Relaxed crystal structures

BaV3Rh5 (Cmcm), relaxed in r2SCAN:
{"group": "Cmcm", "cell": {"a": 3.787, "b": 89.694, "c": 3.787}, "sites": [["Ba", "4c", 0, 0.1846, 0.25], ["Ba", "4c", 0, 0.2712, 0.25], ["V", "4c", 0, 0.1389, 0.25], ["V", "4c", 0, 0.49, 0.25], ["V", "4c", 0, 0.5322, 0.25], ["V", "4c", 0, 0.5734, 0.25], ["V", "4c", 0, 0.6143, 0.25], ["V", "4c", 0, 0.9264, 0.25], ["Rh", "4c", 0, 0.0106, 0.25], ["Rh", "4c", 0, 0.0529, 0.25], ["Rh", "4c", 0, 0.0944, 0.25], ["Rh", "4c", 0, 0.3636, 0.25], ["Rh", "4c", 0, 0.4058, 0.25], ["Rh", "4c", 0, 0.447, 0.25], ["Rh", "4c", 0, 0.657, 0.25], ["Rh", "4c", 0, 0.8431, 0.25], ["Rh", "4c", 0, 0.8846, 0.25], ["Rh", "4c", 0, 0.9683, 0.25]]}

BaV3Rh5 (P-1), relaxed in r2SCAN:
{"group": "P-1", "cell": {"a": 4.442, "b": 4.445, "c": 32.84, "alpha": 86.51, "beta": 91.04, "gamma": 98.91}, "sites": [["V", "2i", 0.2864, 0.2866, -0.0003], ["Rh", "2i", 0.2195, 0.7656, 0.0423], ["Rh", "2i", 0.7869, 0.198, 0.0423], ["V", "2i", 0.2999, 0.2569, 0.085], ["V", "2i", 0.7103, 0.6676, 0.0843], ["Rh", "2i", 0.2245, 0.7292, 0.1268], ["Rh", "2i", 0.7933, 0.1601, 0.1268], ["V", "2i", 0.2918, 0.2046, 0.1725], ["V", "2i", 0.7181, 0.6334, 0.1669], ["Rh", "2i", 0.212, 0.6791, 0.2099], ["Rh", "2i", 0.785, 0.1052, 0.2099], ["Rh", "2i", 0.3036, 0.1744, 0.2554], ["V", "2i", 0.7113, 0.5819, 0.2554], ["Rh", "2i", 0.1936, 0.6418, 0.2943], ["Rh", "2i", 0.7906, 0.0444, 0.2943], ["Ba", "2i", 0.4948, 0.3146, 0.3557], ["Ba", "2i", 0.9973, 0.7732, 0.4478], ["Rh", "2i", 0.4984, 0.2564, 0.4853]]}

V3Rh5 (Pbam), relaxed in r2SCAN:
{"group": "Pbam", "cell": {"a": 5.332, "b": 10.614, "c": 3.825}, "sites": [["V", "2a", 0, 0, 0], ["V", "4h", 0.2866, 0.1341, 0.5], ["Rh", "2c", 0, 0.5, 0], ["Rh", "4g", 0.0362, 0.2433, 0], ["Rh", "4h", 0.2748, 0.3832, 0.5]]}

BaV3Rh5 (Pnma), relaxed in r2SCAN:
{"group": "Pnma", "cell": {"a": 19.847, "b": 4.141, "c": 7.349}, "sites": [["Ba", "4c", 0.1424, 0.25, 0.8828], ["Rh", "4c", 0.3065, 0.25, 0.7272], ["Rh", "4c", 0.4871, 0.25, 0.3627], ["Rh", "4c", 0.0216, 0.25, 0.6065], ["Rh", "4c", 0.107, 0.25, 0.3299], ["Rh", "4c", 0.2795, 0.25, 0.117], ["V", "4c", 0.3993, 0.25, 0.03], ["V", "4c", 0.2208, 0.25, 0.4303], ["V", "4c", 0.4399, 0.25, 0.6637]]}

BaV3Rh5 (P21/m), relaxed in r2SCAN:
{"group": "P2_1/m", "cell": {"a": 5.28, "b": 3.954, "c": 32.366, "beta": 94.73}, "sites": [["V", "2e", 0.1596, 0.25, 0.0221], ["Rh", "2e", 0.6523, 0.25, 0.0172], ["V", "2e", 0.4593, 0.75, 0.0639], ["Rh", "2e", 0.9437, 0.75, 0.0579], ["Rh", "2e", 0.2271, 0.25, 0.0995], ["Rh", "2e", 0.7287, 0.25, 0.1035], ["V", "2e", 1.0041, 0.75, 0.1391], ["Rh", "2e", 0.4923, 0.75, 0.1456], ["V", "2e", 0.7517, 0.25, 0.1791], ["Rh", "2e", 0.2425, 0.25, 0.1882], ["V", "2e", 0.4463, 0.75, 0.2247], ["Rh", "2e", 0.9545, 0.75, 0.2196], ["V", "2e", 0.1554, 0.25, 0.2731], ["Rh", "2e", 0.6843, 0.25, 0.2555], ["Rh", "2e", 0.4256, 0.75, 0.2961], ["Rh", "2e", 0.9495, 0.75, 0.3042], ["Ba", "2e", 0.6912, 0.25, 0.3609], ["Ba", "2e", 0.2277, 0.75, 0.4552]]}

BaV3Rh5 (C2/m), relaxed in r2SCAN:
{"group": "C2/m", "cell": {"a": 40.031, "b": 4.061, "c": 8.239, "beta": 92.66}, "sites": [["Ba", "4i", 0.0494, 0, 0.1593], ["Ba", "4i", 0.439, 0, 0.3512], ["V", "4i", 0.1744, 0, 0.7125], ["V", "4i", 0.2267, 0, 0.2671], ["V", "4i", 0.257, 0, 0.9119], ["V", "4i", 0.2954, 0, 0.5238], ["V", "4i", 0.3503, 0, 0.0701], ["V", "4i", 0.3768, 0, 0.6853], ["Rh", "4i", 0.104, 0, 0.4498], ["Rh", "4i", 0.1178, 0, 0.8071], ["Rh", "4i", 0.1324, 0, 0.1338], ["Rh", "4i", 0.1707, 0, 0.4127], ["Rh", "4i", 0.1926, 0, 0.9923], ["Rh", "4i", 0.2356, 0, 0.5936], ["Rh", "4i", 0.2892, 0, 0.2127], ["Rh", "4i", 0.3188, 0, 0.8052], ["Rh", "4i", 0.3544, 0, 0.3902], ["Rh", "4i", 0.4053, 0, 0.9841]]}
